Relaxed structures from a DFT study of interstitial W in GaN (P63mc)

They can include metastable forms and reference structures, such as a clean host or a free molecule. Learned potentials proposed many of the starting structures, and made any amorphous part.

A periodic cell (Ga78N78W, charge +1, net moment 1 μB), relaxed in HSE06:
157
Lattice="11.1438 -2.7574 5.1846 -1.592 -8.2721 10.3692 6.3679 -5.5148 -10.3692" pbc="T T T"
Ga 6.221 -7.432 -7.819
N 6.385 -7.341 -5.869
N 12.734 -7.348 -5.827
N 4.772 -4.594 -5.819
N 9.591 -7.437 -5.571
Ga 6.368 -9.186 -5.194
Ga 4.781 -6.432 -5.185
Ga 7.958 -6.441 -5.142
Ga 11.182 -6.425 -5.116
N 3.185 -3.692 -3.254
N 6.37 -9.185 -3.241
N 9.554 -9.226 -3.156
N 12.708 -9.19 -3.231
N 15.838 -9.189 -3.247
N 4.787 -6.431 -3.23
N 7.95 -6.444 -3.199
N 11.147 -6.426 -3.185
N 6.33 -3.664 -3.149
Ga 4.789 -10.109 -2.59
Ga 7.944 -10.108 -2.591
Ga 11.152 -10.129 -2.562
Ga 14.281 -10.12 -2.592
Ga 6.363 -7.357 -2.575
Ga 9.548 -7.363 -2.586
Ga 12.729 -7.361 -2.583
Ga 15.868 -7.357 -2.589
Ga 4.751 -4.605 -2.556
Ga 7.946 -4.6 -2.585
N 6.359 -12.825 -0.738
N 3.218 -1.868 -0.733
N 4.777 -10.115 -0.631
N 7.957 -10.084 -0.646
N 11.158 -10.11 -0.618
N 14.333 -10.11 -0.637
N 3.185 -7.351 -0.636
N 6.363 -7.359 -0.627
N 9.546 -7.357 -0.637
N 12.735 -7.362 -0.642
N 4.761 -4.602 -0.608
N 7.948 -4.601 -0.634
N 11.138 -4.598 -0.616
Ga 1.498 -0.973 -0.41
Ga 7.996 -11.912 -0.114
Ga 4.789 -11.956 0.011
Ga 11.168 -11.944 0.002
Ga 14.338 -11.945 0
Ga 3.191 -9.187 0.003
Ga 6.361 -9.193 0.008
Ga 9.563 -9.188 0
Ga 12.748 -9.19 0.013
Ga 11.14 -6.451 -0.019
Ga 4.776 -6.442 0.01
Ga 7.958 -6.438 -0.001
Ga 14.313 -6.444 -0.011
Ga 3.181 -3.66 0.021
Ga 6.362 -3.683 -0.001
N 1.231 -1.112 1.546
W 7.569 -14.004 1.68
N 9.651 -14.567 1.886
N 8.143 -11.942 1.88
N 11.14 -6.464 1.923
N 9.519 -3.662 1.922
N 4.703 -11.884 1.984
N 11.257 -11.89 1.954
N 14.362 -11.938 1.953
N 3.164 -9.17 1.955
N 6.38 -9.221 1.961
N 9.565 -9.189 1.953
N 12.763 -9.168 1.962
N 4.794 -6.474 1.959
N 1.581 -6.444 1.953
N 7.958 -6.433 1.952
N 3.208 -3.769 1.99
N 6.352 -3.664 1.957
Ga 11.086 -4.626 2.482
Ga 12.797 -12.86 2.602
Ga 4.743 -10.054 2.607
Ga 7.99 -10.12 2.582
Ga 11.179 -10.066 2.597
Ga 14.341 -10.105 2.595
Ga 6.388 -7.377 2.592
Ga 9.547 -7.355 2.585
Ga 3.176 -7.343 2.59
Ga 12.74 -7.338 2.593
Ga 4.812 -4.66 2.606
Ga 1.563 -4.626 2.597
Ga 7.948 -4.592 2.585
Ga 6.387 -1.822 2.585
Ga 9.753 -12.761 2.688
Ga 6.126 -12.675 2.949
Ga 3.25 -2.132 2.942
N 11.036 -4.656 4.413
N 7.964 -10.132 4.537
N 6.376 -7.373 4.54
N 9.538 -7.37 4.536
N 3.185 -7.343 4.539
N 7.936 -4.6 4.536
N 14.338 -15.626 4.55
N 9.576 -12.858 4.6
N 12.746 -12.866 4.555
N 1.591 -10.113 4.551
N 4.768 -10.103 4.559
N 11.151 -10.106 4.551
N 12.739 -7.34 4.553
N 1.592 -4.593 4.551
N 4.78 -4.616 4.557
N 6.309 -12.8 4.803
Ga 12.744 -14.706 5.183
Ga 11.178 -11.93 5.224
Ga 3.18 -9.175 5.169
Ga 6.375 -9.202 5.184
Ga 9.551 -9.198 5.18
Ga 12.742 -9.182 5.184
Ga 4.795 -6.454 5.18
Ga 11.126 -6.452 5.164
Ga 1.588 -6.435 5.164
Ga 7.956 -6.438 5.177
Ga 6.359 -3.679 5.187
Ga 9.524 -3.682 5.165
Ga 4.686 -11.897 5.306
Ga 7.985 -11.932 5.253
Ga 3.195 -3.779 5.3
N 12.712 -14.701 7.136
N 3.2 -9.181 7.114
N 6.373 -9.199 7.133
N 9.538 -9.215 7.132
N 11.106 -6.496 7.121
N 1.601 -6.422 7.109
N 4.794 -6.436 7.126
N 7.949 -6.44 7.131
N 7.964 -11.954 7.185
N 11.144 -11.949 7.162
Ga 1.621 -10.129 7.695
Ga -0.006 -7.32 7.691
Ga 3.197 -7.341 7.725
Ga 9.556 -12.865 7.809
Ga 12.733 -12.868 7.783
Ga 4.785 -10.096 7.784
Ga 7.954 -10.114 7.787
Ga 11.135 -10.113 7.778
Ga 6.37 -7.363 7.775
Ga 9.521 -7.386 7.768
N 4.808 -10.115 9.728
N 7.959 -10.104 9.729
N 11.138 -10.11 9.73
N 6.381 -7.353 9.729
N 3.22 -7.333 9.666
N 9.555 -7.347 9.718
Ga 7.941 -11.942 10.349
Ga 3.236 -9.179 10.261
Ga 11.139 -11.949 10.359
Ga 6.384 -9.182 10.38
Ga 9.544 -9.182 10.352
N 11.134 -11.954 12.321
N 6.386 -9.182 12.332
N 9.538 -9.176 12.295
Ga 7.971 -10.111 12.959

A periodic cell (Ga78N78W, charge +2, net moment 2 μB), relaxed in HSE06:
157
Lattice="11.1438 -2.7574 5.1846 -1.592 -8.2721 10.3692 6.3679 -5.5148 -10.3692" pbc="T T T"
N 7.939 -6.423 -8.363
Ga 6.361 -7.359 -7.741
N 4.81 -4.612 -5.902
N 9.527 -7.356 -5.826
N 12.736 -7.356 -5.796
N 6.348 -7.345 -5.8
Ga 6.367 -9.19 -5.182
Ga 4.764 -6.447 -5.161
Ga 7.945 -6.427 -5.186
Ga 11.111 -6.427 -5.234
N 12.731 -9.246 -3.291
N 11.089 -6.422 -3.284
N 6.368 -9.192 -3.233
N 9.547 -9.203 -3.236
N 15.917 -9.221 -3.248
N 4.759 -6.413 -3.222
N 7.933 -6.426 -3.234
N 6.339 -3.673 -3.217
Ga 12.646 -7.413 -2.793
Ga 16 -7.393 -2.712
Ga 4.789 -10.121 -2.608
Ga 7.954 -10.116 -2.597
Ga 11.137 -10.119 -2.6
Ga 14.319 -10.118 -2.598
Ga 6.354 -7.354 -2.591
Ga 9.51 -7.364 -2.63
Ga 7.946 -4.595 -2.589
Ga 4.786 -4.604 -2.514
N 3.13 -3.652 -2.54
N 12.585 -7.446 -0.842
N 6.373 -12.886 -0.656
N 4.79 -10.117 -0.664
N 9.489 -7.376 -0.667
W 14.254 -6.389 -0.682
N 11.139 -4.595 -0.667
N 7.955 -10.126 -0.644
N 11.135 -10.12 -0.642
N 14.314 -10.095 -0.637
N 6.353 -7.365 -0.64
N 3.18 -7.342 -0.638
N 4.819 -4.619 -0.56
N 7.963 -4.594 -0.634
N 3.207 -1.763 -0.426
Ga 11.046 -6.463 -0.112
Ga 7.963 -11.956 0
Ga 11.149 -11.951 0.002
Ga 4.794 -11.942 -0.032
Ga 14.32 -11.943 0.004
Ga 3.214 -9.184 -0.046
Ga 6.373 -9.198 -0.005
Ga 9.538 -9.211 -0.013
Ga 12.712 -9.215 0.001
Ga 4.78 -6.447 0.032
Ga 7.925 -6.433 -0.009
Ga 3.195 -3.688 -0.006
Ga 6.382 -3.674 0.035
Ga 1.57 -0.895 0.078
Ga 13.13 -5.749 1.315
N 4.809 -11.934 1.919
N 3.235 -9.164 1.895
N 6.378 -9.19 1.95
N 9.565 -9.187 1.944
N 7.987 -6.438 1.944
N 11.261 -6.432 1.933
N 9.557 -3.68 1.949
N 9.571 -14.701 2.025
N 11.146 -11.96 1.956
N 14.333 -11.958 1.957
N 7.963 -11.946 1.951
N 12.732 -9.221 1.961
N 1.6 -6.464 2.018
N 4.791 -6.441 1.976
N 3.182 -3.682 1.965
N 6.38 -3.672 1.982
Ga 6.38 -12.855 2.61
Ga 9.547 -12.858 2.601
Ga 12.739 -12.871 2.592
Ga 4.788 -10.104 2.582
Ga 7.961 -10.108 2.588
Ga 11.128 -10.14 2.594
Ga 14.339 -10.13 2.601
Ga 3.211 -7.355 2.618
Ga 6.381 -7.357 2.598
Ga 9.552 -7.367 2.59
Ga 1.598 -4.599 2.6
Ga 4.772 -4.596 2.586
Ga 7.958 -4.605 2.587
Ga 3.177 -1.848 2.592
Ga 6.384 -1.841 2.619
Ga 11.087 -4.567 2.664
Ga 12.698 -7.573 2.895
N 1.605 -9.931 4.35
N 14.338 -15.636 4.549
N 9.529 -12.857 4.54
N 4.764 -10.108 4.545
N 7.957 -10.102 4.541
N 11.137 -10.11 4.543
N 6.372 -7.354 4.548
N 9.558 -7.346 4.534
N 4.767 -4.6 4.536
N 7.97 -4.611 4.53
N 6.353 -12.854 4.558
N 12.736 -12.864 4.554
N 3.197 -7.345 4.567
N 1.588 -4.591 4.554
N 11.154 -4.607 4.578
N 12.677 -7.416 4.755
Ga 11.116 -11.946 5.146
Ga 6.366 -3.709 5.138
Ga 12.745 -14.709 5.15
Ga 4.785 -11.93 5.21
Ga 7.947 -11.935 5.186
Ga 3.203 -9.163 5.201
Ga 6.369 -9.187 5.185
Ga 9.546 -9.188 5.182
Ga 1.603 -6.419 5.18
Ga 4.788 -6.425 5.186
Ga 7.958 -6.441 5.186
Ga 3.181 -3.678 5.176
Ga 9.54 -3.692 5.179
Ga 12.727 -9.265 5.28
Ga 11.108 -6.437 5.264
N 7.938 -11.94 7.136
N 11.103 -11.921 7.093
N 6.368 -9.19 7.139
N 9.542 -9.178 7.135
N 1.596 -6.453 7.137
N 4.784 -6.435 7.139
N 7.96 -6.437 7.139
N 12.743 -14.707 7.152
N 3.208 -9.18 7.16
N 11.13 -6.432 7.193
Ga 12.748 -12.759 7.584
Ga 9.529 -12.864 7.73
Ga 4.803 -10.11 7.802
Ga 7.957 -10.105 7.775
Ga 11.122 -10.09 7.772
Ga 0.017 -7.356 7.772
Ga 6.371 -7.353 7.78
Ga 9.538 -7.351 7.8
Ga 3.208 -7.327 7.79
Ga 1.76 -9.978 8.082
N 7.96 -10.109 9.732
N 11.125 -10.056 9.726
N 3.193 -7.352 9.742
N 6.37 -7.352 9.735
N 9.539 -7.34 9.747
N 4.778 -10.107 9.754
Ga 11.12 -11.863 10.267
Ga 7.952 -11.943 10.357
Ga 6.374 -9.188 10.377
Ga 9.53 -9.168 10.373
Ga 3.24 -9.153 10.473
N 11.198 -12.061 12.309
N 6.377 -9.194 12.333
N 9.566 -9.221 12.323
Ga 7.962 -10.11 12.961

A periodic cell (Ga78N78W, charge +3, net moment 1 μB), relaxed in HSE06:
157
Lattice="11.1438 -2.7574 5.1846 -1.592 -8.2721 10.3692 6.3679 -5.5148 -10.3692" pbc="T T T"
N 7.953 -6.432 -8.417
Ga 6.37 -7.36 -7.78
N 9.512 -7.386 -5.864
N 6.371 -7.357 -5.827
N 12.77 -7.394 -5.847
N 4.806 -4.612 -5.829
Ga 11.132 -6.562 -5.326
Ga 6.372 -9.191 -5.188
Ga 4.793 -6.456 -5.184
Ga 7.954 -6.444 -5.189
N 11.134 -6.597 -3.371
N 12.746 -9.299 -3.273
N 6.377 -9.192 -3.237
N 9.545 -9.219 -3.237
N 15.919 -9.197 -3.23
N 4.782 -6.427 -3.237
N 7.964 -6.433 -3.232
N 3.191 -3.674 -3.183
N 6.365 -3.676 -3.225
Ga 12.768 -7.51 -2.76
Ga 14.356 -10.152 -2.6
Ga 4.785 -10.102 -2.604
Ga 7.95 -10.125 -2.589
Ga 11.124 -10.149 -2.6
Ga 6.361 -7.363 -2.596
Ga 9.505 -7.407 -2.598
Ga 15.945 -7.369 -2.602
Ga 4.794 -4.61 -2.558
Ga 7.918 -4.615 -2.556
Ga 12.648 -5.46 -1.36
N 4.8 -10.116 -0.654
N 14.324 -10.086 -0.65
N 9.5 -7.376 -0.652
N 3.182 -7.336 -0.659
N 12.717 -7.278 -0.662
N 6.375 -12.86 -0.604
N 7.957 -10.127 -0.634
N 11.142 -10.099 -0.642
N 6.354 -7.36 -0.646
N 4.778 -4.595 -0.627
N 7.945 -4.599 -0.624
N 11.1 -4.569 -0.613
N 3.19 -1.828 -0.614
Ga 3.24 -9.17 -0.055
Ga 7.967 -11.954 0.026
Ga 4.779 -11.943 0.004
Ga 11.141 -11.948 0.01
Ga 14.326 -11.935 -0.009
Ga 6.376 -9.195 -0.002
Ga 9.53 -9.217 0.001
Ga 12.732 -9.211 -0.011
Ga 4.774 -6.432 0
Ga 7.912 -6.438 0.011
Ga 3.187 -3.673 0.002
Ga 6.355 -3.67 0.011
Ga 1.587 -0.917 0.008
Ga 10.95 -6.49 0.147
Ga 14.458 -6.508 0.119
N 14.34 -11.932 1.94
N 3.284 -9.152 1.909
N 9.551 -9.182 1.946
N 12.744 -9.164 1.922
N 1.61 -6.418 1.945
N 4.787 -6.428 1.948
N 3.189 -3.68 1.944
N 9.558 -14.697 2.001
N 7.977 -11.954 2.001
N 4.782 -11.945 1.959
N 11.145 -11.942 1.99
N 6.393 -9.189 1.952
N 7.96 -6.439 1.955
N 11.122 -6.435 2.017
N 6.372 -3.683 1.954
N 9.549 -3.673 1.954
Ga 6.366 -12.878 2.588
Ga 9.562 -12.865 2.602
Ga 12.767 -12.869 2.559
Ga 4.828 -10.113 2.592
Ga 7.97 -10.1 2.594
Ga 11.15 -10.074 2.559
Ga 14.333 -10.097 2.576
Ga 6.367 -7.352 2.595
Ga 9.518 -7.367 2.639
Ga 12.733 -7.353 2.617
Ga 3.204 -7.323 2.585
Ga 1.599 -4.582 2.588
Ga 4.776 -4.596 2.581
Ga 7.962 -4.603 2.589
Ga 11.12 -4.582 2.63
Ga 3.163 -1.852 2.562
Ga 6.393 -1.853 2.567
N 14.346 -15.633 4.54
N 6.365 -12.876 4.546
N 12.789 -12.875 4.514
N 4.761 -10.115 4.548
N 11.154 -10.052 4.499
N 3.167 -7.365 4.538
N 6.361 -7.356 4.547
N 12.738 -7.337 4.549
N 1.588 -4.598 4.539
N 4.764 -4.612 4.535
N 7.978 -4.619 4.537
N 7.956 -10.096 4.551
N 9.547 -7.359 4.57
N 11.144 -4.596 4.562
N 9.578 -12.876 4.785
Ga 11.255 -11.868 5.043
Ga 12.759 -14.717 5.131
Ga 6.378 -3.737 5.133
Ga 4.792 -11.949 5.195
Ga 7.895 -11.907 5.157
Ga 3.202 -9.173 5.194
Ga 6.358 -9.178 5.194
Ga 9.554 -9.188 5.192
Ga 12.751 -9.166 5.178
Ga 1.605 -6.409 5.196
Ga 4.77 -6.445 5.183
Ga 7.955 -6.446 5.193
Ga 11.141 -6.433 5.194
Ga 3.175 -3.699 5.174
Ga 9.552 -3.682 5.186
N 11.287 -11.858 6.997
N 12.75 -14.714 7.11
N 3.17 -9.201 7.132
N 6.358 -9.193 7.145
N 9.556 -9.207 7.144
N 4.762 -6.458 7.136
N 7.961 -6.461 7.142
N 1.59 -6.445 7.144
N 11.145 -6.438 7.141
N 7.921 -11.926 7.177
W 9.624 -12.906 7.262
Ga 12.892 -12.818 7.612
Ga 1.599 -10.101 7.818
Ga 4.77 -10.111 7.789
Ga 7.949 -10.063 7.812
Ga 11.171 -10.048 7.779
Ga 3.176 -7.361 7.79
Ga 6.359 -7.352 7.783
Ga 9.558 -7.354 7.775
Ga -0.001 -7.314 7.832
N 12.666 -12.887 9.712
N 4.769 -10.104 9.742
N 7.956 -10.092 9.745
N 11.137 -10.056 9.725
N 3.186 -7.35 9.748
N 6.363 -7.338 9.739
N 9.547 -7.333 9.726
Ga 7.905 -11.915 10.38
Ga 3.186 -9.182 10.392
Ga 6.357 -9.176 10.371
Ga 9.531 -9.147 10.381
Ga 11.098 -11.754 10.526
N 6.378 -9.19 12.318
N 9.558 -9.187 12.326
N 11.137 -11.93 12.396
Ga 7.969 -10.108 12.958

A periodic cell (Ga78N78W, charge +4), relaxed in HSE06:
157
Lattice="11.1438 -2.7574 5.1846 -1.592 -8.2721 10.3692 6.3679 -5.5148 -10.3692" pbc="T T T"
N 7.96 -6.43 -8.4
Ga 6.368 -7.365 -7.772
N 6.39 -7.379 -5.83
N 9.555 -7.36 -5.817
N 12.748 -7.353 -5.793
N 4.803 -4.631 -5.814
Ga 6.365 -9.21 -5.176
Ga 9.551 -9.194 -5.171
Ga 4.787 -6.507 -5.241
Ga 7.966 -6.445 -5.184
Ga 11.142 -6.444 -5.179
N 4.789 -6.58 -3.28
N 6.375 -9.238 -3.227
N 9.549 -9.203 -3.224
N 12.738 -9.192 -3.224
N 15.93 -9.193 -3.232
N 7.957 -6.44 -3.231
N 11.14 -6.448 -3.233
N 3.257 -3.705 -3.177
N 6.347 -3.669 -3.221
Ga 4.848 -4.827 -2.743
Ga 4.763 -10.111 -2.585
Ga 7.971 -10.134 -2.591
Ga 11.146 -10.104 -2.593
Ga 14.33 -10.105 -2.604
Ga 6.411 -7.422 -2.601
Ga 9.554 -7.367 -2.592
Ga 12.724 -7.362 -2.6
Ga 15.94 -7.365 -2.608
Ga 7.98 -4.616 -2.59
W 4.33 -2.502 -1.633
N 14.314 -10.12 -0.65
N 6.363 -7.333 -0.653
N 11.072 -4.615 -0.689
N 4.738 -4.464 -0.733
N 6.372 -12.868 -0.645
N 4.772 -10.101 -0.629
N 7.956 -10.101 -0.639
N 11.147 -10.09 -0.642
N 3.179 -7.353 -0.641
N 9.55 -7.352 -0.641
N 12.728 -7.357 -0.632
N 7.941 -4.599 -0.645
N 3.183 -1.836 -0.463
Ga 14.342 -6.533 -0.094
Ga 4.766 -11.936 -0.002
Ga 7.941 -11.917 0.018
Ga 11.17 -11.89 0.017
Ga 14.324 -11.949 0
Ga 6.367 -9.188 -0.004
Ga 9.551 -9.185 -0.002
Ga 12.735 -9.199 -0.001
Ga 4.77 -6.489 -0.009
Ga 7.969 -6.443 0
Ga 11.132 -6.437 -0.004
Ga 9.519 -3.677 0.004
Ga 6.413 -3.711 0.061
Ga 1.485 -0.855 0.056
Ga 3.055 -3.92 0.192
N 6.372 -9.179 1.947
N 9.563 -9.186 1.947
N 1.608 -6.428 1.948
N 4.778 -6.409 1.922
N 7.968 -6.426 1.944
N 9.524 -3.675 1.949
N 9.566 -14.687 2.041
N 14.308 -11.976 1.952
N 4.785 -11.949 1.955
N 7.962 -11.948 1.962
N 11.144 -11.948 1.963
N 3.181 -9.19 1.993
N 12.746 -9.192 1.956
N 11.171 -6.428 1.951
N 3.174 -3.696 2.033
N 6.355 -3.673 1.97
Ga 6.375 -12.859 2.606
Ga 12.723 -12.878 2.606
Ga 14.299 -10.161 2.588
Ga 4.799 -10.113 2.57
Ga 7.971 -10.1 2.574
Ga 11.141 -10.109 2.594
Ga 9.556 -7.353 2.582
Ga 12.722 -7.378 2.61
Ga 3.191 -7.335 2.582
Ga 6.379 -7.34 2.573
Ga 1.553 -4.615 2.65
Ga 4.79 -4.603 2.641
Ga 7.958 -4.603 2.606
Ga 11.103 -4.599 2.586
Ga 3.172 -1.831 2.619
Ga 6.386 -1.849 2.648
Ga 9.552 -12.819 2.655
N 4.817 -10.118 4.549
N 7.982 -10.115 4.521
N 11.135 -10.133 4.547
N 3.196 -7.336 4.547
N 6.367 -7.332 4.522
N 9.546 -7.349 4.532
N 7.96 -4.59 4.547
N 11.15 -4.598 4.537
N 14.325 -15.62 4.55
N 6.374 -12.875 4.554
N 9.551 -12.868 4.584
N 12.735 -12.873 4.564
N 12.685 -7.393 4.552
N 1.592 -4.61 4.575
N 4.782 -4.592 4.567
N 1.57 -10.093 4.723
Ga 6.431 -9.161 5.117
Ga 3.281 -9.149 5.091
Ga 12.741 -14.704 5.211
Ga 4.797 -11.962 5.156
Ga 11.143 -11.96 5.203
Ga 14.323 -11.961 5.198
Ga 7.957 -11.94 5.18
Ga 9.556 -9.186 5.166
Ga 12.705 -9.244 5.187
Ga 1.591 -6.437 5.196
Ga 4.794 -6.419 5.194
Ga 7.963 -6.426 5.174
Ga 11.107 -6.435 5.196
Ga 6.375 -3.677 5.202
Ga 9.538 -3.672 5.184
Ga 1.419 -10.009 6.839
N 7.942 -11.938 7.129
N 9.575 -9.175 7.116
N 6.492 -9.132 7.079
N 1.605 -6.478 7.146
N 4.781 -6.442 7.143
N 7.973 -6.417 7.124
N 11.15 -6.436 7.139
N 12.742 -14.698 7.188
N 11.142 -11.949 7.178
N 3.247 -9.241 7.192
Ga 5.011 -10.064 7.627
Ga 9.522 -12.888 7.735
Ga 11.151 -10.081 7.743
Ga 12.73 -12.862 7.773
Ga 8.03 -10.11 7.763
Ga -0.023 -7.322 7.772
Ga 3.206 -7.335 7.805
Ga 6.396 -7.307 7.769
Ga 9.549 -7.343 7.771
N 4.642 -10.151 9.638
N 7.936 -10.112 9.717
N 11.123 -10.043 9.687
N 6.35 -7.354 9.72
N 3.193 -7.29 9.747
N 9.539 -7.34 9.723
Ga 10.956 -11.844 10.212
Ga 6.404 -9.156 10.369
Ga 9.529 -9.155 10.372
Ga 3.332 -8.962 10.567
N 10.98 -11.859 12.19
N 6.342 -9.204 12.3
N 9.53 -9.181 12.321
Ga 7.951 -10.112 12.963

A periodic cell (Ga78N78W, charge +5, net moment 1 μB), relaxed in HSE06:
157
Lattice="11.1438 -2.7574 5.1846 -1.592 -8.2721 10.3692 6.3679 -5.5148 -10.3692" pbc="T T T"
N 7.965 -6.434 -8.41
Ga 6.369 -7.366 -7.774
N 6.391 -7.379 -5.832
N 9.556 -7.363 -5.815
N 12.747 -7.355 -5.789
N 4.809 -4.634 -5.813
Ga 6.364 -9.21 -5.176
Ga 9.551 -9.196 -5.168
Ga 4.786 -6.515 -5.25
Ga 7.968 -6.449 -5.184
Ga 11.142 -6.444 -5.179
N 4.783 -6.574 -3.282
N 6.372 -9.237 -3.228
N 9.548 -9.207 -3.224
N 12.733 -9.198 -3.222
N 15.929 -9.196 -3.232
N 7.957 -6.444 -3.232
N 11.138 -6.449 -3.234
N 6.363 -3.679 -3.231
N 3.28 -3.621 -3.123
Ga 4.871 -4.824 -2.778
Ga 4.762 -10.11 -2.585
Ga 7.969 -10.134 -2.592
Ga 11.141 -10.111 -2.592
Ga 14.327 -10.107 -2.605
Ga 6.412 -7.423 -2.603
Ga 9.554 -7.372 -2.593
Ga 12.717 -7.367 -2.607
Ga 15.945 -7.369 -2.619
Ga 7.994 -4.626 -2.592
W 4.383 -2.533 -1.612
N 14.311 -10.119 -0.651
N 6.366 -7.333 -0.655
N 11.065 -4.615 -0.693
N 4.732 -4.428 -0.744
N 6.372 -12.866 -0.648
N 4.773 -10.1 -0.628
N 7.958 -10.102 -0.641
N 11.148 -10.09 -0.641
N 9.551 -7.352 -0.642
N 12.728 -7.353 -0.631
N 3.179 -7.348 -0.641
N 7.94 -4.601 -0.648
N 3.184 -1.837 -0.519
Ga 14.347 -6.532 -0.153
Ga 4.765 -11.935 -0.004
Ga 7.938 -11.913 0.019
Ga 11.17 -11.886 0.02
Ga 14.323 -11.945 0.001
Ga 6.371 -9.192 -0.006
Ga 9.552 -9.185 -0.003
Ga 12.735 -9.197 0
Ga 4.775 -6.52 0.002
Ga 7.973 -6.448 0.002
Ga 11.129 -6.435 -0.005
Ga 9.517 -3.676 0.006
Ga 1.475 -0.851 0.05
Ga 6.432 -3.725 0.083
Ga 3.038 -3.933 0.214
N 6.375 -9.177 1.945
N 9.565 -9.182 1.945
N 1.607 -6.424 1.947
N 4.778 -6.407 1.923
N 7.969 -6.425 1.943
N 11.173 -6.422 1.948
N 9.523 -3.673 1.949
N 9.566 -14.689 2.048
N 4.788 -11.951 1.954
N 14.306 -11.972 1.953
N 7.965 -11.948 1.96
N 11.146 -11.942 1.964
N 3.184 -9.189 1.996
N 12.755 -9.172 1.957
N 3.176 -3.694 2.041
N 6.355 -3.673 1.977
Ga 6.381 -12.862 2.599
Ga 12.723 -12.873 2.61
Ga 14.296 -10.158 2.589
Ga 4.806 -10.116 2.56
Ga 7.975 -10.098 2.572
Ga 11.144 -10.099 2.592
Ga 9.557 -7.352 2.582
Ga 12.717 -7.361 2.614
Ga 3.188 -7.331 2.579
Ga 6.383 -7.34 2.574
Ga 4.791 -4.605 2.649
Ga 7.964 -4.606 2.614
Ga 11.101 -4.596 2.585
Ga 3.169 -1.829 2.626
Ga 9.554 -12.811 2.66
Ga 1.547 -4.614 2.656
Ga 6.387 -1.849 2.655
N 6.38 -12.881 4.548
N 4.822 -10.122 4.549
N 7.983 -10.115 4.519
N 11.135 -10.129 4.544
N 3.192 -7.339 4.549
N 6.365 -7.331 4.521
N 9.545 -7.348 4.53
N 7.959 -4.591 4.55
N 11.148 -4.598 4.534
N 14.325 -15.621 4.552
N 9.552 -12.868 4.585
N 12.734 -12.872 4.568
N 12.684 -7.388 4.552
N 1.591 -4.611 4.578
N 4.781 -4.597 4.571
N 1.568 -10.092 4.713
Ga 3.283 -9.156 5.035
Ga 4.809 -11.97 5.139
Ga 6.438 -9.157 5.11
Ga 12.741 -14.707 5.21
Ga 11.141 -11.956 5.198
Ga 14.324 -11.962 5.195
Ga 7.959 -11.94 5.177
Ga 9.556 -9.183 5.163
Ga 12.701 -9.243 5.187
Ga 1.587 -6.436 5.197
Ga 4.793 -6.422 5.198
Ga 7.962 -6.426 5.175
Ga 11.1 -6.432 5.198
Ga 6.373 -3.68 5.205
Ga 9.536 -3.672 5.185
Ga 1.409 -10.004 6.758
N 7.942 -11.937 7.126
N 9.57 -9.172 7.113
N 6.482 -9.13 7.077
N 1.601 -6.482 7.145
N 4.768 -6.461 7.147
N 7.967 -6.419 7.125
N 11.149 -6.436 7.139
N 12.741 -14.702 7.192
N 11.138 -11.944 7.174
N 3.185 -9.305 7.247
Ga 5.021 -10.087 7.594
Ga 9.521 -12.889 7.729
Ga 12.724 -12.859 7.739
Ga 11.147 -10.076 7.737
Ga 8.03 -10.11 7.761
Ga -0.027 -7.321 7.772
Ga 3.189 -7.339 7.811
Ga 6.392 -7.306 7.771
Ga 9.545 -7.341 7.771
N 4.607 -10.167 9.626
N 7.935 -10.113 9.714
N 11.12 -10.037 9.683
N 6.345 -7.356 9.722
N 3.19 -7.292 9.748
N 9.536 -7.336 9.723
Ga 10.928 -11.828 10.204
Ga 6.433 -9.142 10.384
Ga 9.529 -9.147 10.372
Ga 3.336 -8.942 10.589
N 10.984 -11.861 12.191
N 6.34 -9.202 12.304
N 9.527 -9.18 12.32
Ga 7.952 -10.112 12.967
